Relaxed structures from a DFT study of CaF2 (Fm-3m); fluorite-type structure, in tension along [100]

They can include metastable forms, forms that only their symmetry keeps from distorting, and reference structures, such as a clean host or a free molecule. Many lattices were held, and may come from another functional.

The crystal (CaF2), relaxed in r2SCAN with its tensile strain held at 1% and its other strains free:
{"group": "I4/mmm", "cell": {"a": 3.835, "c": 5.489}, "sites": [["Ca", "2a", 0, 0, 0], ["F", "4d", 0, 0.5, 0.25]]}

The crystal (CaF2), relaxed in r2SCAN with its tensile strain held at 2.5% and its other strains free:
{"group": "I4/mmm", "cell": {"a": 3.823, "c": 5.571}, "sites": [["Ca", "2a", 0, 0, 0], ["F", "4d", 0, 0.5, 0.25]]}

The crystal (CaF2), relaxed in r2SCAN with its tensile strain held at 5% and its other strains free:
{"group": "I4/mmm", "cell": {"a": 3.804, "c": 5.707}, "sites": [["Ca", "2a", 0, 0, 0], ["F", "4d", 0, 0.5, 0.25]]}

The crystal (CaF2), relaxed in r2SCAN with its tensile strain held at 7.5% and its other strains free:
{"group": "I4/mmm", "cell": {"a": 3.788, "c": 5.843}, "sites": [["Ca", "2a", 0, 0, 0], ["F", "4d", 0, 0.5, 0.25]]}

The crystal (CaF2), relaxed in r2SCAN with its tensile strain held at 10% and its other strains free:
{"group": "I4/mmm", "cell": {"a": 3.774, "c": 5.978}, "sites": [["Ca", "2a", 0, 0, 0], ["F", "4d", 0, 0.5, 0.25]]}

The crystal (CaF2), relaxed in r2SCAN with its tensile strain held at 12.5% and its other strains free:
{"group": "I4/mmm", "cell": {"a": 3.762, "c": 6.114}, "sites": [["Ca", "2a", 0, 0, 0], ["F", "4d", 0, 0.5, 0.25]]}

The crystal (CaF2), relaxed in r2SCAN with its tensile strain held at 15% and its other strains free:
{"group": "I4/mmm", "cell": {"a": 3.752, "c": 6.25}, "sites": [["Ca", "2a", 0, 0, 0], ["F", "4d", 0, 0.5, 0.25]]}

The crystal (CaF2), relaxed in r2SCAN with its tensile strain held at 17.5% and its other strains free:
{"group": "I4/mmm", "cell": {"a": 3.745, "c": 6.386}, "sites": [["Ca", "2a", 0, 0, 0], ["F", "4d", 0, 0.5, 0.25]]}

The crystal (CaF2), relaxed in r2SCAN with its tensile strain held at 20% and its other strains free:
{"group": "I4/mmm", "cell": {"a": 3.741, "c": 6.522}, "sites": [["Ca", "2a", 0, 0, 0], ["F", "4d", 0, 0.5, 0.25]]}

The crystal (CaF2), relaxed in r2SCAN with its tensile strain held at 22.5% and its other strains free:
{"group": "I4/mmm", "cell": {"a": 3.736, "c": 6.658}, "sites": [["Ca", "2a", 0, 0, 0], ["F", "4d", 0, 0.5, 0.25]]}

The crystal (CaF2), relaxed in r2SCAN with its tensile strain held at 25% and its other strains free:
{"group": "I4/mmm", "cell": {"a": 3.736, "c": 6.794}, "sites": [["Ca", "2a", 0, 0, 0], ["F", "4d", 0, 0.5, 0.25]]}

The crystal (CaF2), relaxed in r2SCAN with its tensile strain held at 27.5% and its other strains free:
{"group": "I4/mmm", "cell": {"a": 3.738, "c": 6.93}, "sites": [["Ca", "2a", 0, 0, 0], ["F", "4d", 0, 0.5, 0.25]]}

The crystal (CaF2), relaxed in r2SCAN with its tensile strain held at 30% and its other strains free:
{"group": "I4/mmm", "cell": {"a": 3.743, "c": 7.065}, "sites": [["Ca", "2a", 0, 0, 0], ["F", "4d", 0, 0.5, 0.25]]}

The crystal (CaF2), relaxed in r2SCAN with its tensile strain held at 32.5% and its other strains free:
{"group": "I4/mmm", "cell": {"a": 3.753, "c": 7.201}, "sites": [["Ca", "2a", 0, 0, 0], ["F", "4d", 0, 0.5, 0.25]]}

The crystal (CaF2), relaxed in r2SCAN with its tensile strain held at 35% and its other strains free:
{"group": "I4/mmm", "cell": {"a": 3.764, "c": 7.337}, "sites": [["Ca", "2a", 0, 0, 0], ["F", "4d", 0, 0.5, 0.25]]}

The crystal (CaF2), relaxed in r2SCAN with its tensile strain held at 37.5% and its other strains free:
{"group": "I4/mmm", "cell": {"a": 3.775, "c": 7.473}, "sites": [["Ca", "2a", 0, 0, 0], ["F", "4d", 0, 0.5, 0.25]]}

The crystal (CaF2), relaxed in r2SCAN with its tensile strain held at 40% and its other strains free:
{"group": "I4/mmm", "cell": {"a": 3.787, "c": 7.609}, "sites": [["Ca", "2a", 0, 0, 0], ["F", "4d", 0, 0.5, 0.25]]}

The crystal (CaF2), relaxed in r2SCAN with its tensile strain held at 42.5% and its other strains free:
{"group": "I4/mmm", "cell": {"a": 3.802, "c": 7.745}, "sites": [["Ca", "2a", 0, 0, 0], ["F", "4d", 0, 0.5, 0.25]]}

The crystal (CaF2), relaxed in r2SCAN with its tensile strain held at 45% and its other strains free:
{"group": "I4/mmm", "cell": {"a": 3.819, "c": 7.881}, "sites": [["Ca", "2a", 0, 0, 0], ["F", "4d", 0, 0.5, 0.25]]}

The crystal (CaF2), relaxed in r2SCAN with its tensile strain held at 47.5% and its other strains free:
{"group": "I4/mmm", "cell": {"a": 3.838, "c": 8.017}, "sites": [["Ca", "2a", 0, 0, 0], ["F", "4d", 0, 0.5, 0.25]]}

The crystal (CaF2), relaxed in r2SCAN with its tensile strain held at 52.5% and its other strains free:
{"group": "I4/mmm", "cell": {"a": 3.88, "c": 8.288}, "sites": [["Ca", "2a", 0, 0, 0], ["F", "4d", 0, 0.5, 0.25]]}

The crystal (CaF2), relaxed in r2SCAN with its tensile strain held at 55% and its other strains free:
{"group": "I4/mmm", "cell": {"a": 3.904, "c": 8.424}, "sites": [["Ca", "2a", 0, 0, 0], ["F", "4d", 0, 0.5, 0.25]]}

The crystal (CaF2), relaxed in r2SCAN with its tensile strain held at 57.5% and its other strains free:
{"group": "I4/mmm", "cell": {"a": 3.928, "c": 8.56}, "sites": [["Ca", "2a", 0, 0, 0], ["F", "4d", 0, 0.5, 0.25]]}

The crystal (CaF2), relaxed in r2SCAN with its tensile strain held at 60% and its other strains free:
{"group": "I4/mmm", "cell": {"a": 3.954, "c": 8.696}, "sites": [["Ca", "2a", 0, 0, 0], ["F", "4d", 0, 0.5, 0.25]]}

The crystal (CaF2), relaxed in r2SCAN with its tensile strain held at 50% and its other strains free:
{"group": "I4/mmm", "cell": {"a": 3.858, "c": 8.152}, "sites": [["Ca", "2a", 0, 0, 0], ["F", "4d", 0, 0.5, 0.25]]}

The crystal (CaF2), relaxed in PBEsol with its tensile strain held at 1% and its other strains free:
{"group": "I4/mmm", "cell": {"a": 3.823, "c": 5.472}, "sites": [["Ca", "2a", 0, 0, 0], ["F", "4d", 0, 0.5, 0.25]]}

The crystal (CaF2), relaxed in PBEsol with its tensile strain held at 2.5% and its other strains free:
{"group": "I4/mmm", "cell": {"a": 3.81, "c": 5.553}, "sites": [["Ca", "2a", 0, 0, 0], ["F", "4d", 0, 0.5, 0.25]]}

The crystal (CaF2), relaxed in PBEsol with its tensile strain held at 5% and its other strains free:
{"group": "I4/mmm", "cell": {"a": 3.792, "c": 5.688}, "sites": [["Ca", "2a", 0, 0, 0], ["F", "4d", 0, 0.5, 0.25]]}

The crystal (CaF2), relaxed in PBEsol with its tensile strain held at 7.5% and its other strains free:
{"group": "I4/mmm", "cell": {"a": 3.777, "c": 5.824}, "sites": [["Ca", "2a", 0, 0, 0], ["F", "4d", 0, 0.5, 0.25]]}

The crystal (CaF2), relaxed in PBEsol with its tensile strain held at 10% and its other strains free:
{"group": "I4/mmm", "cell": {"a": 3.762, "c": 5.959}, "sites": [["Ca", "2a", 0, 0, 0], ["F", "4d", 0, 0.5, 0.25]]}

The crystal (CaF2), relaxed in PBEsol with its tensile strain held at 12.5% and its other strains free:
{"group": "I4/mmm", "cell": {"a": 3.751, "c": 6.095}, "sites": [["Ca", "2a", 0, 0, 0], ["F", "4d", 0, 0.5, 0.25]]}

The crystal (CaF2), relaxed in PBEsol with its tensile strain held at 15% and its other strains free:
{"group": "I4/mmm", "cell": {"a": 3.741, "c": 6.23}, "sites": [["Ca", "2a", 0, 0, 0], ["F", "4d", 0, 0.5, 0.25]]}

The crystal (CaF2), relaxed in PBEsol with its tensile strain held at 17.5% and its other strains free:
{"group": "I4/mmm", "cell": {"a": 3.734, "c": 6.366}, "sites": [["Ca", "2a", 0, 0, 0], ["F", "4d", 0, 0.5, 0.25]]}

The crystal (CaF2), relaxed in PBEsol with its tensile strain held at 20% and its other strains free:
{"group": "I4/mmm", "cell": {"a": 3.73, "c": 6.501}, "sites": [["Ca", "2a", 0, 0, 0], ["F", "4d", 0, 0.5, 0.25]]}

The crystal (CaF2), relaxed in PBEsol with its tensile strain held at 22.5% and its other strains free:
{"group": "I4/mmm", "cell": {"a": 3.726, "c": 6.636}, "sites": [["Ca", "2a", 0, 0, 0], ["F", "4d", 0, 0.5, 0.25]]}

The crystal (CaF2), relaxed in PBEsol with its tensile strain held at 25% and its other strains free:
{"group": "I4/mmm", "cell": {"a": 3.726, "c": 6.772}, "sites": [["Ca", "2a", 0, 0, 0], ["F", "4d", 0, 0.5, 0.25]]}

The crystal (CaF2), relaxed in PBEsol with its tensile strain held at 27.5% and its other strains free:
{"group": "I4/mmm", "cell": {"a": 3.728, "c": 6.907}, "sites": [["Ca", "2a", 0, 0, 0], ["F", "4d", 0, 0.5, 0.25]]}

The crystal (CaF2), relaxed in PBEsol with its tensile strain held at 30% and its other strains free:
{"group": "I4/mmm", "cell": {"a": 3.734, "c": 7.043}, "sites": [["Ca", "2a", 0, 0, 0], ["F", "4d", 0, 0.5, 0.25]]}

The crystal (CaF2), relaxed in PBEsol with its tensile strain held at 32.5% and its other strains free:
{"group": "I4/mmm", "cell": {"a": 3.743, "c": 7.178}, "sites": [["Ca", "2a", 0, 0, 0], ["F", "4d", 0, 0.5, 0.25]]}

The crystal (CaF2), relaxed in PBEsol with its tensile strain held at 35% and its other strains free:
{"group": "I4/mmm", "cell": {"a": 3.754, "c": 7.314}, "sites": [["Ca", "2a", 0, 0, 0], ["F", "4d", 0, 0.5, 0.25]]}

The crystal (CaF2), relaxed in PBEsol with its tensile strain held at 37.5% and its other strains free:
{"group": "I4/mmm", "cell": {"a": 3.764, "c": 7.449}, "sites": [["Ca", "2a", 0, 0, 0], ["F", "4d", 0, 0.5, 0.25]]}

The crystal (CaF2), relaxed in PBEsol with its tensile strain held at 40% and its other strains free:
{"group": "I4/mmm", "cell": {"a": 3.778, "c": 7.585}, "sites": [["Ca", "2a", 0, 0, 0], ["F", "4d", 0, 0.5, 0.25]]}

The crystal (CaF2), relaxed in PBEsol with its tensile strain held at 42.5% and its other strains free:
{"group": "I4/mmm", "cell": {"a": 3.793, "c": 7.72}, "sites": [["Ca", "2a", 0, 0, 0], ["F", "4d", 0, 0.5, 0.25]]}

The crystal (CaF2), relaxed in PBEsol with its tensile strain held at 45% and its other strains free:
{"group": "I4/mmm", "cell": {"a": 3.81, "c": 7.855}, "sites": [["Ca", "2a", 0, 0, 0], ["F", "4d", 0, 0.5, 0.25]]}

The crystal (CaF2), relaxed in PBEsol with its tensile strain held at 47.5% and its other strains free:
{"group": "I4/mmm", "cell": {"a": 3.828, "c": 7.991}, "sites": [["Ca", "2a", 0, 0, 0], ["F", "4d", 0, 0.5, 0.25]]}

The crystal (CaF2), relaxed in PBEsol with its tensile strain held at 52.5% and its other strains free:
{"group": "I4/mmm", "cell": {"a": 3.871, "c": 8.262}, "sites": [["Ca", "2a", 0, 0, 0], ["F", "4d", 0, 0.5, 0.25]]}

The crystal (CaF2), relaxed in PBEsol with its tensile strain held at 55% and its other strains free:
{"group": "I4/mmm", "cell": {"a": 3.893, "c": 8.397}, "sites": [["Ca", "2a", 0, 0, 0], ["F", "4d", 0, 0.5, 0.25]]}

The crystal (CaF2), relaxed in PBEsol with its tensile strain held at 57.5% and its other strains free:
{"group": "I4/mmm", "cell": {"a": 3.917, "c": 8.533}, "sites": [["Ca", "2a", 0, 0, 0], ["F", "4d", 0, 0.5, 0.25]]}

The crystal (CaF2), relaxed in PBEsol with its tensile strain held at 60% and its other strains free:
{"group": "I4/mmm", "cell": {"a": 3.942, "c": 8.668}, "sites": [["Ca", "2a", 0, 0, 0], ["F", "4d", 0, 0.5, 0.25]]}

The crystal (CaF2), relaxed in PBEsol with its tensile strain held at 50% and its other strains free:
{"group": "I4/mmm", "cell": {"a": 3.848, "c": 8.126}, "sites": [["Ca", "2a", 0, 0, 0], ["F", "4d", 0, 0.5, 0.25]]}

The crystal (CaF2), relaxed in RPBE with its tensile strain held at 1% and its other strains free:
{"group": "I4/mmm", "cell": {"a": 3.959, "c": 5.664}, "sites": [["Ca", "2a", 0, 0, 0], ["F", "4d", 0, 0.5, 0.25]]}

The crystal (CaF2), relaxed in RPBE with its tensile strain held at 2.5% and its other strains free:
{"group": "I4/mmm", "cell": {"a": 3.949, "c": 5.748}, "sites": [["Ca", "2a", 0, 0, 0], ["F", "4d", 0, 0.5, 0.25]]}

The crystal (CaF2), relaxed in RPBE with its tensile strain held at 5% and its other strains free:
{"group": "I4/mmm", "cell": {"a": 3.934, "c": 5.888}, "sites": [["Ca", "2a", 0, 0, 0], ["F", "4d", 0, 0.5, 0.25]]}

The crystal (CaF2), relaxed in RPBE with its tensile strain held at 7.5% and its other strains free:
{"group": "I4/mmm", "cell": {"a": 3.922, "c": 6.029}, "sites": [["Ca", "2a", 0, 0, 0], ["F", "4d", 0, 0.5, 0.25]]}

The crystal (CaF2), relaxed in RPBE with its tensile strain held at 10% and its other strains free:
{"group": "I4/mmm", "cell": {"a": 3.912, "c": 6.169}, "sites": [["Ca", "2a", 0, 0, 0], ["F", "4d", 0, 0.5, 0.25]]}

The crystal (CaF2), relaxed in RPBE with its tensile strain held at 12.5% and its other strains free:
{"group": "I4/mmm", "cell": {"a": 3.904, "c": 6.309}, "sites": [["Ca", "2a", 0, 0, 0], ["F", "4d", 0, 0.5, 0.25]]}

The crystal (CaF2), relaxed in RPBE with its tensile strain held at 15% and its other strains free:
{"group": "I4/mmm", "cell": {"a": 3.899, "c": 6.449}, "sites": [["Ca", "2a", 0, 0, 0], ["F", "4d", 0, 0.5, 0.25]]}

The crystal (CaF2), relaxed in RPBE with its tensile strain held at 17.5% and its other strains free:
{"group": "I4/mmm", "cell": {"a": 3.894, "c": 6.589}, "sites": [["Ca", "2a", 0, 0, 0], ["F", "4d", 0, 0.5, 0.25]]}

The crystal (CaF2), relaxed in RPBE with its tensile strain held at 20% and its other strains free:
{"group": "I4/mmm", "cell": {"a": 3.894, "c": 6.73}, "sites": [["Ca", "2a", 0, 0, 0], ["F", "4d", 0, 0.5, 0.25]]}

The crystal (CaF2), relaxed in RPBE with its tensile strain held at 22.5% and its other strains free:
{"group": "I4/mmm", "cell": {"a": 3.897, "c": 6.87}, "sites": [["Ca", "2a", 0, 0, 0], ["F", "4d", 0, 0.5, 0.25]]}

The crystal (CaF2), relaxed in RPBE with its tensile strain held at 25% and its other strains free:
{"group": "I4/mmm", "cell": {"a": 3.901, "c": 7.01}, "sites": [["Ca", "2a", 0, 0, 0], ["F", "4d", 0, 0.5, 0.25]]}

The crystal (CaF2), relaxed in RPBE with its tensile strain held at 27.5% and its other strains free:
{"group": "I4/mmm", "cell": {"a": 3.909, "c": 7.15}, "sites": [["Ca", "2a", 0, 0, 0], ["F", "4d", 0, 0.5, 0.25]]}

The crystal (CaF2), relaxed in RPBE with its tensile strain held at 30% and its other strains free:
{"group": "I4/mmm", "cell": {"a": 3.921, "c": 7.291}, "sites": [["Ca", "2a", 0, 0, 0], ["F", "4d", 0, 0.5, 0.25]]}

The crystal (CaF2), relaxed in RPBE with its tensile strain held at 32.5% and its other strains free:
{"group": "I4/mmm", "cell": {"a": 3.934, "c": 7.431}, "sites": [["Ca", "2a", 0, 0, 0], ["F", "4d", 0, 0.5, 0.25]]}

The crystal (CaF2), relaxed in RPBE with its tensile strain held at 35% and its other strains free:
{"group": "I4/mmm", "cell": {"a": 3.947, "c": 7.571}, "sites": [["Ca", "2a", 0, 0, 0], ["F", "4d", 0, 0.5, 0.25]]}

The crystal (CaF2), relaxed in RPBE with its tensile strain held at 37.5% and its other strains free:
{"group": "I4/mmm", "cell": {"a": 3.962, "c": 7.711}, "sites": [["Ca", "2a", 0, 0, 0], ["F", "4d", 0, 0.5, 0.25]]}

The crystal (CaF2), relaxed in RPBE with its tensile strain held at 40% and its other strains free:
{"group": "I4/mmm", "cell": {"a": 3.98, "c": 7.851}, "sites": [["Ca", "2a", 0, 0, 0], ["F", "4d", 0, 0.5, 0.25]]}

The crystal (CaF2), relaxed in RPBE with its tensile strain held at 42.5% and its other strains free:
{"group": "I4/mmm", "cell": {"a": 4.0, "c": 7.992}, "sites": [["Ca", "2a", 0, 0, 0], ["F", "4d", 0, 0.5, 0.25]]}

The crystal (CaF2), relaxed in RPBE with its tensile strain held at 45% and its other strains free:
{"group": "I4/mmm", "cell": {"a": 4.022, "c": 8.132}, "sites": [["Ca", "2a", 0, 0, 0], ["F", "4d", 0, 0.5, 0.25]]}

The crystal (CaF2), relaxed in RPBE with its tensile strain held at 47.5% and its other strains free:
{"group": "I4/mmm", "cell": {"a": 4.044, "c": 8.272}, "sites": [["Ca", "2a", 0, 0, 0], ["F", "4d", 0, 0.5, 0.25]]}

The crystal (CaF2), relaxed in RPBE with its tensile strain held at 52.5% and its other strains free:
{"group": "I4/mmm", "cell": {"a": 4.094, "c": 8.552}, "sites": [["Ca", "2a", 0, 0, 0], ["F", "4d", 0, 0.5, 0.25]]}

The crystal (CaF2), relaxed in RPBE with its tensile strain held at 55% and its other strains free:
{"group": "I4/mmm", "cell": {"a": 4.122, "c": 8.693}, "sites": [["Ca", "2a", 0, 0, 0], ["F", "4d", 0, 0.5, 0.25]]}

The crystal (CaF2), relaxed in RPBE with its tensile strain held at 57.5% and its other strains free:
{"group": "I4/mmm", "cell": {"a": 4.151, "c": 8.833}, "sites": [["Ca", "2a", 0, 0, 0], ["F", "4d", 0, 0.5, 0.25]]}

The crystal (CaF2), relaxed in RPBE with its tensile strain held at 50% and its other strains free:
{"group": "I4/mmm", "cell": {"a": 4.068, "c": 8.412}, "sites": [["Ca", "2a", 0, 0, 0], ["F", "4d", 0, 0.5, 0.25]]}
